Relaxed structures from a DFT study of these cases:
- isopropoxodimethylaluminium adsorbed on a full inhibitor layer of bis(dimethylamino)dimethylsilane (bound by SiMe2(NMe2)2 + H* → SiC4H12N* + C2H7N; 2.1 per nm²) on amorphous SiO2 with 4.1 OH per nm²
- the reaction O-H* + AlMe2(OiPr) → O-AlMe2* + iPrOH (AlMe2(OiPr) = isopropoxodimethylaluminium) at a full inhibitor layer of bis(dimethylamino)dimethylsilane (bound by SiMe2(NMe2)2 + H* → SiC4H12N* + C2H7N; 2.1 per nm²) on amorphous SiO2 with 4.1 OH per nm²
- the reaction O-H* + AlMe2(OiPr) → O-AlMe(OiPr)* + CH4 (AlMe2(OiPr) = isopropoxodimethylaluminium) at a full inhibitor layer of bis(dimethylamino)dimethylsilane (bound by SiMe2(NMe2)2 + H* → SiC4H12N* + C2H7N; 2.1 per nm²) on amorphous SiO2 with 4.1 OH per nm²
- the reaction O-[C4H12NSi]* + AlMe2(OiPr) → O-AlMe(OiPr)* + [C4H12NSi]Me (AlMe2(OiPr) = isopropoxodimethylaluminium) at a full inhibitor layer of bis(dimethylamino)dimethylsilane (bound by SiMe2(NMe2)2 + H* → SiC4H12N* + C2H7N; 2.1 per nm²) on amorphous SiO2 with 4.1 OH per nm²
- isopropoxodimethylaluminium adsorbed on a full inhibitor layer of bis(dimethylamino)dimethylsilane (bound by SiMe2(NMe2)2 + H* → SiC4H12N* + C2H7N; 2.1 per nm²), less one molecule per cell, on amorphous SiO2 with 4.1 OH per nm²
- the reaction O-H* + AlMe2(OiPr) → O-AlMe2* + iPrOH (AlMe2(OiPr) = isopropoxodimethylaluminium) at a full inhibitor layer of bis(dimethylamino)dimethylsilane (bound by SiMe2(NMe2)2 + H* → SiC4H12N* + C2H7N; 2.1 per nm²), less one molecule per cell, on amorphous SiO2 with 4.1 OH per nm²
- the reaction O-H* + AlMe2(OiPr) → O-AlMe(OiPr)* + CH4 (AlMe2(OiPr) = isopropoxodimethylaluminium) at a full inhibitor layer of bis(dimethylamino)dimethylsilane (bound by SiMe2(NMe2)2 + H* → SiC4H12N* + C2H7N; 2.1 per nm²), less one molecule per cell, on amorphous SiO2 with 4.1 OH per nm²
- the reaction O-[C4H12NSi]* + AlMe2(OiPr) → O-AlMe(OiPr)* + [C4H12NSi]Me (AlMe2(OiPr) = isopropoxodimethylaluminium) at a full inhibitor layer of bis(dimethylamino)dimethylsilane (bound by SiMe2(NMe2)2 + H* → SiC4H12N* + C2H7N; 2.1 per nm²), less one molecule per cell, on amorphous SiO2 with 4.1 OH per nm²

They can include metastable forms and reference structures, such as a clean host or a free molecule. Learned potentials proposed many of the starting structures, and made any amorphous part.

A slab (AlC14H50N3O60Si32), relaxed in r2SCAN+rVV10 with the first 34 atoms held:
160
Lattice="12.0481 0 0 -0.1842 12.0409 0 0 0 30" pbc="T T F"
H 6.495 8.504 6
H 1.397 2.37 6.221
H 5.891 4.253 6.189
H 11.44 11.547 6.235
O 0.269 11.591 6.618
O 0.771 2.226 6.933
O 8.161 3.645 7.092
H 10.633 4.226 7.212
Si 6.606 3.958 7.436
Si 6.571 8.685 7.449
Si 0.771 0.764 7.654
O 7.192 10.182 7.744
H 2.94 4.14 7.884
Si 9.444 3.98 8.027
O 5.941 2.668 8.148
O 7.549 7.546 8.092
O 5.076 8.57 8.086
O 2.237 0.405 8.21
O 6.488 5.182 8.481
O 9.145 0.083 8.704
O 11.695 0.874 8.784
O 9.067 5.368 8.81
O 3.884 10.753 8.875
O 9.703 2.679 8.951
Si 7.654 6.183 8.968
Si 7.948 10.878 9.001
Si 3.326 0.06 9.346
Si 10.2 1.178 9.301
Si 4.285 9.267 9.312
O 8.806 9.659 9.647
O 2.968 8.441 9.835
O 6.863 11.426 10.101
O 5.329 9.28 10.562
O 2.308 11.819 10.685
Si 3.015 4.303 9.331
O 3.041 5.898 9.478
O 4.475 1.159 9.664
Si 5.362 2.514 9.66
O 4.376 3.737 9.992
O 1.794 3.616 10.148
O 7.305 6.447 10.523
Si 2.845 7.028 10.585
O 6.549 2.64 10.77
O 10.368 1.116 10.902
Si 9.198 9.456 11.208
O 1.397 6.782 11.275
O 10.694 9.978 11.428
O 11.738 3.298 11.576
O 4.108 7.062 11.618
Si 1.306 3.336 11.67
O 9.012 7.945 11.721
Si 7.136 11.485 11.717
O 9.062 3.182 11.815
Si 10.477 2.362 11.941
Si 4.979 8.412 11.924
O 8.002 0.867 11.966
Si 7.626 2.429 11.957
Si 7.668 7.069 11.967
Si 1.979 0.314 12.111
O 8.183 10.34 12.095
O 1.967 1.942 12.205
O 0.291 11.844 12.277
O 6.41 7.962 12.517
O 1.728 4.586 12.644
Si 1.168 6.119 12.747
Si 11.442 10.591 12.716
O 5.955 11.378 12.836
O 4.042 9.316 12.886
O 7.965 5.944 13.071
O 0.328 9.378 13.229
O 2.694 11.638 13.253
O 10.776 1.803 13.422
O 11.715 6.109 13.36
O 7.047 2.703 13.452
O 1.932 7.194 13.711
O 10.384 11.191 13.791
Si 3.332 10.32 13.943
Si 1.142 8.498 14.313
Si 10.314 0.63 14.431
Si 5.933 11.255 14.476
Si 8.415 5.928 14.634
H 4.324 7.336 14.643
O 8.738 0.919 14.688
Si 7.45 1.873 14.789
H 4.531 5.597 14.766
O 9.704 6.902 14.824
Si 11.269 6.54 14.889
O 2.288 9.489 14.869
O 8.842 4.429 15.046
O 4.456 10.836 14.963
O 6.232 0.749 15.085
O 7.005 10.246 15.095
O 0.052 7.889 15.339
C 4.428 6.514 15.353
O 7.263 6.511 15.576
H 8.284 3.995 15.722
H 6.633 9.52 15.681
O 11.107 0.716 15.822
O 11.616 5.378 15.919
H 3.491 6.446 15.908
H 3.496 2.031 15.955
O 7.244 2.674 16.158
H 4.274 3.588 16.162
H 10.298 9.53 16.163
H 1.657 0.876 16.381
Si 5.903 6.746 16.435
C 4.156 2.599 16.616
H 8.934 10.563 16.574
H 2.619 11.595 16.641
H 0.228 2.604 16.723
H 3.931 8.798 16.744
Al 5.868 1.704 16.824
H 1.656 3.62 16.765
C 9.928 10.246 16.899
C 1.912 0.049 17.042
N 5.992 8.417 16.973
N 0.629 11.149 17.114
Si 11.05 11.705 17.105
C 0.747 3.362 17.312
H 9.602 3.565 17.524
Si 11.697 4.836 17.481
C 4.727 8.971 17.466
H 1.889 9.522 17.46
H 3.622 2.734 17.559
H 5.981 4.559 17.552
H 7.994 8.215 17.589
H 4.821 10.051 17.603
H 2.264 5.643 17.785
H 0.186 9.209 17.772
H 9.282 5.249 17.927
C 5.918 5.593 17.895
C 7.061 8.651 17.95
H 9.812 9.727 17.854
C 0.971 9.959 17.866
H 2.185 0.473 18.023
H 7.035 11.941 18.035
C 9.984 4.424 18.078
H 7.219 9.724 18.08
H 1.949 7.331 18.211
C 6.391 0.56 18.311
H 1.043 2.923 18.266
H 4.433 8.533 18.432
H 9.683 0.966 18.519
H 5.008 5.69 18.494
H 6.775 5.775 18.547
N 0.338 5.994 18.541
C 1.755 6.29 18.502
C 10.72 0.631 18.612
H 5.402 11.979 18.712
H 11.34 1.513 18.774
H 6.821 8.225 18.934
H 1.146 10.157 18.937
H 6.75 1.179 19.141
H 9.981 4.163 19.139
H 11.776 7.836 19.385
H 10.786 0.005 19.507
H 2.221 6.126 19.485
H 10.612 6.513 19.53
C 11.675 6.754 19.544
H 0.008 6.537 20.552

A slab (C12H45N3O60Si32), relaxed in r2SCAN+rVV10 with the first 34 atoms held:
152
Lattice="12.0481 0 0 -0.1842 12.0409 0 0 0 27.5" pbc="T T F"
H 6.495 8.504 6
H 1.397 2.37 6.221
H 5.891 4.253 6.189
H 11.44 11.547 6.235
O 0.269 11.591 6.618
O 0.771 2.226 6.933
O 8.161 3.645 7.092
H 10.633 4.226 7.212
Si 6.606 3.958 7.436
Si 6.571 8.685 7.449
Si 0.771 0.764 7.654
O 7.192 10.182 7.743
H 2.94 4.14 7.884
Si 9.444 3.98 8.027
O 5.941 2.668 8.148
O 7.549 7.546 8.092
O 5.076 8.57 8.086
O 2.237 0.405 8.21
O 6.488 5.182 8.481
O 9.145 0.083 8.704
O 11.695 0.874 8.784
O 9.067 5.368 8.81
O 3.884 10.753 8.875
O 9.703 2.679 8.951
Si 7.654 6.183 8.968
Si 7.948 10.878 9
Si 3.326 0.06 9.347
Si 10.2 1.178 9.301
Si 4.285 9.267 9.312
O 8.806 9.659 9.647
O 2.968 8.441 9.835
O 6.863 11.426 10.101
O 5.329 9.28 10.562
O 2.308 11.819 10.685
Si 3.013 4.303 9.333
O 2.991 5.896 9.486
O 4.473 1.167 9.663
Si 5.364 2.519 9.664
O 4.386 3.753 9.988
O 1.806 3.594 10.149
O 7.318 6.467 10.52
Si 2.835 7.03 10.598
O 6.561 2.643 10.771
O 10.352 1.084 10.9
Si 9.196 9.493 11.221
O 1.404 6.792 11.335
O 10.666 10.053 11.504
O 11.76 3.256 11.57
O 4.13 7.039 11.592
Si 1.331 3.313 11.675
O 9.016 7.979 11.737
Si 7.096 11.498 11.704
O 9.082 3.164 11.842
Si 10.5 2.32 11.933
Si 4.969 8.407 11.92
O 7.972 0.867 12.01
Si 7.611 2.432 11.987
Si 7.669 7.099 11.959
Si 2.024 0.296 12.141
O 8.158 10.361 12.11
O 2.009 1.929 12.206
O 0.325 11.856 12.351
O 6.41 7.979 12.513
O 1.739 4.57 12.648
O 5.855 11.361 12.726
Si 1.191 6.103 12.805
Si 11.439 10.633 12.802
O 3.994 9.264 12.871
O 7.958 5.969 13.051
O 0.306 9.386 13.271
O 2.775 11.621 13.251
O 10.771 1.799 13.421
O 7.075 2.786 13.47
O 11.752 6.043 13.468
H 9.337 3.913 13.584
O 1.952 7.186 13.766
H 4.87 5.433 13.852
O 10.398 11.244 13.911
Si 3.384 10.295 13.965
Si 1.156 8.507 14.338
H 7.981 10.364 14.369
Si 5.959 11.334 14.384
Si 10.287 0.714 14.523
O 9.32 4.266 14.484
Si 8.556 5.703 14.536
H 2.42 2.599 14.723
O 8.719 1.012 14.75
Si 7.364 1.908 14.842
H 4.92 3.947 14.797
O 6.188 0.804 14.934
C 4.717 5.017 14.852
O 9.684 6.821 14.914
O 2.294 9.512 14.887
O 7.167 10.391 14.882
O 4.579 10.725 14.943
H 0.68 2.702 15.046
Si 11.279 6.527 14.977
H 5.79 8.119 15.039
H 3.662 5.152 15.105
O 0.043 7.907 15.346
C 1.651 2.479 15.492
O 7.408 5.647 15.65
O 11.05 0.923 15.904
H 3.784 1.016 15.896
N 1.687 1.12 16.018
C 5.536 7.73 16.026
H 7.535 3.734 16.123
O 11.646 5.463 16.125
Si 5.796 5.899 16.079
O 7.244 2.813 16.155
H 4.491 7.977 16.227
H 11.831 10.224 16.189
H 1.844 3.236 16.269
C 2.984 0.845 16.622
H 9.859 3.761 16.734
H 6.153 8.28 16.738
Si 0.294 0.538 16.857
H 2.868 11.846 16.947
H 4.477 3.567 17.074
C 0.142 10.739 17.08
H 1.13 10.344 17.322
H 3.187 1.493 17.492
N 5.545 5.281 17.649
H 2.151 6.133 17.685
C 9.69 3.8 17.808
Si 11.775 5.652 17.774
H 10.183 7.562 17.823
H 11.515 10.468 17.895
C 4.947 3.997 17.957
H 8.751 4.343 18.004
H 11.843 8.133 17.991
H 1.858 4.444 18.112
H 9.547 2.77 18.155
H 5.693 3.277 18.319
C 1.509 5.466 18.269
C 11.154 7.337 18.273
H -0.019 2.433 18.429
C 0.066 1.346 18.51
N 10.827 4.403 18.473
H 6.608 6.857 18.55
H 4.179 4.112 18.732
C 6.13 5.913 18.815
H 11.22 0.97 19.013
H 0.923 1.114 19.15
H 6.891 5.272 19.281
H 1.663 5.712 19.322
H 11.026 7.371 19.359
H 5.365 6.122 19.574
C 10.721 4.357 19.918
H 10.669 3.318 20.266
H 9.824 4.878 20.287
H 11.593 4.816 20.388

A slab (AlC17H58N3O61Si32), relaxed in r2SCAN+rVV10 with the first 34 atoms held:
172
Lattice="12.0481 0 0 -0.1842 12.0409 0 0 0 30" pbc="T T F"
H 6.495 8.504 6
H 1.397 2.37 6.221
H 5.891 4.253 6.189
H 11.44 11.547 6.235
O 0.269 11.591 6.618
O 0.771 2.226 6.933
O 8.161 3.645 7.092
H 10.633 4.226 7.212
Si 6.606 3.958 7.436
Si 6.571 8.685 7.449
Si 0.771 0.764 7.654
O 7.192 10.182 7.744
H 2.94 4.14 7.884
Si 9.444 3.98 8.027
O 5.941 2.668 8.148
O 7.549 7.546 8.092
O 5.076 8.57 8.086
O 2.237 0.405 8.21
O 6.488 5.182 8.481
O 9.145 0.083 8.704
O 11.695 0.874 8.784
O 9.067 5.368 8.81
O 3.884 10.753 8.875
O 9.703 2.679 8.951
Si 7.654 6.183 8.968
Si 7.948 10.878 9.001
Si 3.326 0.06 9.346
Si 10.2 1.178 9.301
Si 4.285 9.267 9.312
O 8.806 9.659 9.647
O 2.968 8.441 9.835
O 6.863 11.426 10.101
O 5.329 9.28 10.562
O 2.308 11.819 10.685
Si 3.017 4.318 9.329
O 3.035 5.91 9.492
O 4.475 1.162 9.664
Si 5.362 2.517 9.663
O 4.373 3.741 9.991
O 1.784 3.647 10.137
O 7.307 6.471 10.515
Si 2.849 7.036 10.605
O 6.547 2.654 10.779
O 10.335 1.079 10.899
Si 9.213 9.482 11.211
O 1.41 6.796 11.323
O 11.74 3.264 11.541
O 10.688 10.043 11.466
O 4.122 7.065 11.626
Si 1.309 3.339 11.654
O 9.03 7.966 11.723
Si 7.116 11.468 11.726
O 9.069 3.166 11.827
Si 10.486 2.327 11.915
Si 7.67 7.107 11.948
Si 4.968 8.433 11.936
O 7.941 0.865 12.014
Si 7.603 2.43 11.987
Si 1.997 0.324 12.113
O 8.203 10.359 12.101
O 2.004 1.956 12.158
O 0.29 11.909 12.292
O 6.421 8 12.503
O 1.696 4.579 12.657
Si 1.16 6.119 12.787
Si 11.451 10.652 12.752
O 5.945 11.267 12.831
O 3.992 9.308 12.878
O 7.947 5.958 13.029
O 0.372 9.43 13.183
O 2.705 11.645 13.252
O 10.759 1.814 13.404
O 11.699 6.094 13.399
O 7.101 2.791 13.481
H 9.34 3.873 13.608
H 5.002 4.841 13.765
O 1.908 7.186 13.779
O 10.448 11.243 13.898
Si 3.341 10.329 13.964
Si 1.128 8.539 14.301
Si 10.308 0.703 14.495
O 9.308 4.249 14.498
Si 8.527 5.677 14.515
Si 5.947 11.328 14.488
H 2.728 1.85 14.67
H 0.994 2.231 14.722
O 8.74 0.988 14.751
Si 7.396 1.901 14.842
C 4.755 4.621 14.808
H 5.792 7.918 14.756
H 3.685 4.814 14.933
Si 11.257 6.565 14.919
O 9.653 6.788 14.916
O 2.263 9.524 14.887
O 6.185 0.838 14.953
H 4.927 3.558 14.971
O 4.484 10.824 14.961
C 1.898 2.135 15.324
H 4.157 7.53 15.301
O -0.058 7.996 15.263
O 7.054 10.465 15.252
O 7.356 5.636 15.609
C 5.212 7.509 15.584
H 2.135 3.128 15.729
O 11.128 0.95 15.841
Si 5.7 5.761 15.927
O 11.763 5.526 16.035
H 7.635 3.708 16.128
O 7.328 2.794 16.175
N 1.716 1.139 16.36
H 5.341 8.182 16.431
H 11.841 10.259 16.361
H 3.762 0.696 16.557
H 8.08 8.37 16.617
H 9.916 3.918 16.907
H 9.763 8.933 16.867
Si 0.212 0.597 16.982
Al 7.259 10.464 16.973
C 2.898 0.961 17.179
H 4.806 3.388 17.246
C 8.919 8.422 17.325
C 0.061 10.799 17.271
H 9.407 11.797 17.314
H 9.185 7.381 17.515
H 3.478 10.017 17.542
H 1.304 3.46 17.624
H 2.359 4.879 17.555
N 5.433 5.365 17.572
H 1.389 7.64 17.61
H 1.046 10.442 17.577
H 3.154 1.868 17.746
Si 0.014 5.604 17.669
H 8.199 0.703 17.785
H 8.619 4.721 17.818
C 8.442 11.736 17.812
H 2.751 0.152 17.898
C 9.615 4.261 17.897
O 6.056 9.684 17.873
C 1.448 4.47 18.003
H 11.396 10.512 18.049
C 5.148 4.028 18.056
H 11.808 8.051 18.136
C 0.547 7.301 18.219
H 3.756 8.42 18.239
H 6.109 7.242 18.257
H 8.645 8.88 18.276
N 10.569 5.217 18.426
H 11.587 2.486 18.471
H 9.513 3.379 18.543
H 6.034 3.554 18.5
C 3.756 9.489 18.457
H 4.944 12.037 18.458
C 11.779 1.42 18.584
C 5.891 6.242 18.634
H 4.363 4.062 18.822
C 5.136 9.937 18.912
H 8.617 11.477 18.86
H 10.886 0.958 19.009
H 1.618 4.398 19.082
H 6.8 5.851 19.117
H 3.004 9.682 19.227
H 0.543 1.309 19.309
H 0.896 7.28 19.255
C 5.166 11.402 19.321
H 5.124 6.336 19.414
H 6.15 11.679 19.704
C 10.258 5.613 19.783
H 9.251 6.048 19.839
H 5.433 9.328 19.779
H 10.963 6.363 20.144
H 4.426 11.611 20.097
H 10.283 4.759 20.475

A slab (AlC16H54N3O61Si32), relaxed in r2SCAN+rVV10 with the first 34 atoms held:
167
Lattice="12.0481 0 0 -0.1842 12.0409 0 0 0 30" pbc="T T F"
H 6.495 8.504 6
H 1.397 2.37 6.221
H 5.891 4.253 6.189
H 11.44 11.547 6.235
O 0.269 11.591 6.618
O 0.771 2.226 6.933
O 8.161 3.645 7.092
H 10.633 4.226 7.212
Si 6.606 3.958 7.436
Si 6.571 8.685 7.449
Si 0.771 0.764 7.654
O 7.192 10.182 7.744
H 2.94 4.14 7.884
Si 9.444 3.98 8.027
O 5.941 2.668 8.148
O 7.549 7.546 8.092
O 5.076 8.57 8.086
O 2.237 0.405 8.21
O 6.488 5.182 8.481
O 9.145 0.083 8.704
O 11.695 0.874 8.784
O 9.067 5.368 8.81
O 3.884 10.753 8.875
O 9.703 2.679 8.951
Si 7.654 6.183 8.968
Si 7.948 10.878 9.001
Si 3.326 0.06 9.346
Si 10.2 1.178 9.301
Si 4.285 9.267 9.312
O 8.806 9.659 9.647
O 2.968 8.441 9.835
O 6.863 11.426 10.101
O 5.329 9.28 10.562
O 2.308 11.819 10.685
Si 3.006 4.308 9.33
O 2.998 5.9 9.495
O 4.474 1.165 9.664
Si 5.359 2.521 9.661
O 4.37 3.745 9.989
O 1.781 3.61 10.132
O 7.317 6.464 10.522
Si 2.837 7.035 10.603
O 6.557 2.664 10.762
O 10.345 1.082 10.9
Si 9.204 9.493 11.218
O 1.404 6.803 11.339
O 10.682 10.041 11.485
O 11.755 3.254 11.586
O 4.125 7.053 11.607
Si 1.326 3.324 11.661
O 9.023 7.977 11.73
Si 7.107 11.488 11.716
O 9.082 3.169 11.829
Si 10.492 2.316 11.934
Si 4.972 8.418 11.927
O 7.945 0.88 12.008
Si 7.607 2.447 11.973
Si 7.676 7.103 11.958
Si 2.004 0.31 12.124
O 8.183 10.368 12.099
O 2.016 1.941 12.175
O 0.302 11.884 12.32
O 6.413 7.977 12.517
O 1.752 4.577 12.631
Si 1.201 6.107 12.804
Si 11.443 10.64 12.779
O 5.894 11.319 12.773
O 4.004 9.286 12.881
O 7.975 5.974 13.054
O 0.348 9.411 13.233
O 2.734 11.636 13.249
O 10.736 1.789 13.425
O 7.083 2.832 13.454
O 11.771 6.032 13.481
H 9.333 3.876 13.601
O 1.957 7.191 13.771
H 4.905 5.223 13.924
O 10.418 11.234 13.904
Si 3.364 10.32 13.956
Si 1.16 8.524 14.318
Si 5.935 11.379 14.429
Si 10.246 0.684 14.508
H 2.131 2.696 14.469
O 9.316 4.24 14.497
Si 8.576 5.689 14.532
O 8.678 1.002 14.728
Si 7.351 1.937 14.815
O 6.129 0.885 14.892
H 0.417 2.796 14.915
O 9.719 6.776 14.93
O 2.297 9.517 14.888
H 4.911 3.836 15.011
C 4.737 4.912 14.96
Si 11.317 6.531 14.991
H 6.004 8.124 15.032
O 4.519 10.801 14.951
O 7.116 10.525 15.07
H 3.685 5.098 15.191
C 1.427 2.657 15.303
O 0.026 7.951 15.317
H 3.626 1.264 15.625
O 7.428 5.673 15.65
H 4.42 7.898 15.773
O 10.961 0.886 15.919
C 5.49 7.715 15.905
N 1.559 1.377 15.983
H 1.657 3.509 15.953
H 7.642 3.71 16.138
O 11.762 5.508 16.148
Si 5.825 5.897 16.094
O 7.265 2.823 16.151
H 9.905 9.141 16.201
H -0.007 10.321 16.315
C 2.918 1.184 16.457
Al 7.526 9.997 16.646
H 9.885 3.985 16.8
H 5.772 8.281 16.8
H 3.043 0.195 16.899
Si 0.252 0.684 16.862
C 9.171 9.072 17.002
H 3.21 1.931 17.212
H 8.992 8.01 17.191
C 0.356 10.913 17.156
H 5.467 0.556 17.337
H 4.828 3.528 17.309
H 1.404 10.656 17.31
H 4.023 10.3 17.395
H 2.461 5.275 17.649
N 5.606 5.437 17.724
Si 0.003 5.607 17.783
C 9.648 4.124 17.854
H 8.696 4.67 17.935
H 1.041 7.849 17.931
H 9.602 9.493 17.914
H 1.668 3.735 18.027
O 6.633 10.353 18.014
H 11.851 10.582 18.037
C 5.22 4.102 18.146
H 11.335 7.976 18.05
C 1.637 4.81 18.2
H 9.489 3.127 18.287
C 0.147 7.375 18.344
C 5.706 0.408 18.392
H 11.741 2.569 18.404
C 11.929 1.498 18.494
N 10.721 4.82 18.528
H 6.465 7.204 18.504
C 4.274 10.246 18.456
H 6.668 0.883 18.59
H 6.073 3.545 18.556
H 4.354 9.193 18.738
C 5.585 10.968 18.725
C 6.132 6.218 18.829
H 4.444 4.157 18.919
H 4.943 0.911 18.99
H 11.054 1.036 18.96
H 3.46 10.691 19.035
H 0.724 1.363 19.178
H 1.837 4.975 19.264
H 6.988 5.717 19.303
H 0.231 7.416 19.434
H 5.365 6.36 19.601
H 5.825 10.862 19.792
C 10.562 4.851 19.966
H 9.64 5.373 20.261
H 10.516 3.835 20.381
H 11.399 5.364 20.443

A slab (C12H45N3O60Si32), relaxed in r2SCAN+rVV10 with the first 34 atoms held:
152
Lattice="12.0481 0 0 -0.1842 12.0409 0 0 0 27.5" pbc="T T F"
H 6.495 8.504 6
H 1.397 2.37 6.221
H 5.891 4.253 6.189
H 11.44 11.547 6.235
O 0.269 11.591 6.618
O 0.771 2.226 6.933
O 8.161 3.645 7.092
H 10.633 4.226 7.212
Si 6.606 3.958 7.436
Si 6.571 8.685 7.449
Si 0.771 0.764 7.654
O 7.192 10.182 7.743
H 2.94 4.14 7.884
Si 9.444 3.98 8.027
O 5.941 2.668 8.148
O 7.549 7.546 8.092
O 5.076 8.57 8.086
O 2.237 0.405 8.21
O 6.488 5.182 8.481
O 9.145 0.083 8.704
O 11.695 0.874 8.784
O 9.067 5.368 8.81
O 3.884 10.753 8.875
O 9.703 2.679 8.951
Si 7.654 6.183 8.968
Si 7.948 10.878 9
Si 3.326 0.06 9.347
Si 10.2 1.178 9.301
Si 4.285 9.267 9.312
O 8.806 9.659 9.647
O 2.968 8.441 9.835
O 6.863 11.426 10.101
O 5.329 9.28 10.562
O 2.308 11.819 10.685
Si 3.007 4.295 9.334
O 3.009 5.892 9.475
O 4.473 1.163 9.661
Si 5.364 2.516 9.667
O 4.376 3.743 9.989
O 1.795 3.602 10.163
O 7.298 6.469 10.513
Si 2.852 7.025 10.582
O 6.534 2.634 10.797
O 10.357 1.103 10.901
Si 9.19 9.471 11.214
O 1.419 6.796 11.308
O 10.68 9.999 11.451
O 11.735 3.272 11.591
O 4.137 7.04 11.588
Si 1.302 3.315 11.683
O 9.006 7.962 11.735
Si 7.102 11.493 11.708
O 9.048 3.165 11.806
Si 10.46 2.347 11.947
Si 4.98 8.404 11.919
O 7.975 0.86 12.003
Si 7.608 2.429 11.999
Si 7.668 7.07 11.958
Si 2.007 0.296 12.131
O 8.162 10.348 12.109
O 1.978 1.928 12.223
O 0.316 11.829 12.322
O 6.41 7.954 12.526
O 1.714 4.573 12.658
Si 11.454 10.579 12.742
O 5.869 11.357 12.749
Si 1.178 6.114 12.766
O 4.003 9.263 12.875
O 7.977 5.911 13.015
O 0.343 9.348 13.212
O 2.738 11.619 13.264
O 10.757 1.762 13.416
O 11.715 6.133 13.355
O 7.057 2.714 13.498
H 4.782 5.967 13.824
O 1.951 7.156 13.767
O 10.396 11.161 13.839
Si 3.364 10.288 13.958
H 5.054 4.278 14.237
Si 1.155 8.487 14.318
H 7.875 10.188 14.344
Si 5.938 11.306 14.407
Si 10.292 0.62 14.454
Si 8.529 5.755 14.533
C 4.727 5.242 14.638
O 8.719 0.875 14.715
O 9.236 4.314 14.685
Si 7.404 1.822 14.842
O 9.673 6.888 14.813
H 3.675 5.159 14.918
Si 11.25 6.564 14.881
O 2.283 9.494 14.879
O 7.105 10.311 14.91
O 6.192 0.762 15.003
O 4.535 10.734 14.957
O 0.029 7.915 15.33
H 1.992 3.566 15.369
H 8.915 3.786 15.438
O 7.343 5.999 15.585
O 11.113 0.761 15.822
H 0.564 2.624 15.82
O 11.582 5.421 15.942
O 7.588 2.749 16.135
Si 5.789 5.785 16.051
H 5.203 8.166 16.093
H 1.263 11.94 16.099
C 1.355 3.27 16.208
H 4.235 3.359 16.491
H 6.889 3.433 16.468
H 2.437 6.354 16.549
H 10.741 9.825 16.602
C 5.287 7.379 16.849
H 9.108 10.467 16.802
H 1.954 2.669 16.893
Si 0.592 4.756 17.004
N 5.9 4.437 17.188
C 10.116 10.468 17.228
C 1.465 11.754 17.155
H 1.641 10.677 17.289
H 2.584 0.23 17.409
Si 10.993 0.153 17.359
C 4.747 3.571 17.428
C 1.846 6.073 17.424
H 4.336 7.319 17.378
H 6.056 7.703 17.556
H 5.086 2.619 17.849
H 1.346 6.977 17.782
H 8.875 1.238 17.908
N 0.556 0.21 17.973
H 10.148 5.663 18.019
H 4.027 4.014 18.127
H 7.497 5.345 18.214
H 2.536 5.743 18.204
H 10.052 10.002 18.216
C 9.875 1.251 18.349
H 10.244 2.28 18.308
N 11.7 4.301 18.378
C 6.637 4.709 18.426
H 7.008 3.772 18.851
C 10.639 5.166 18.858
H 1.075 2.919 19.061
H 6.007 5.205 19.175
H 9.783 0.942 19.393
H 9.884 4.573 19.39
C 0.613 12.038 19.385
C 0.325 3.605 19.458
H 11 5.94 19.554
H 0.739 10.973 19.638
H 1.714 0.513 19.699
H 12.024 0.394 19.983
H 11.656 3.002 20.028
H 0.813 4.294 20.168
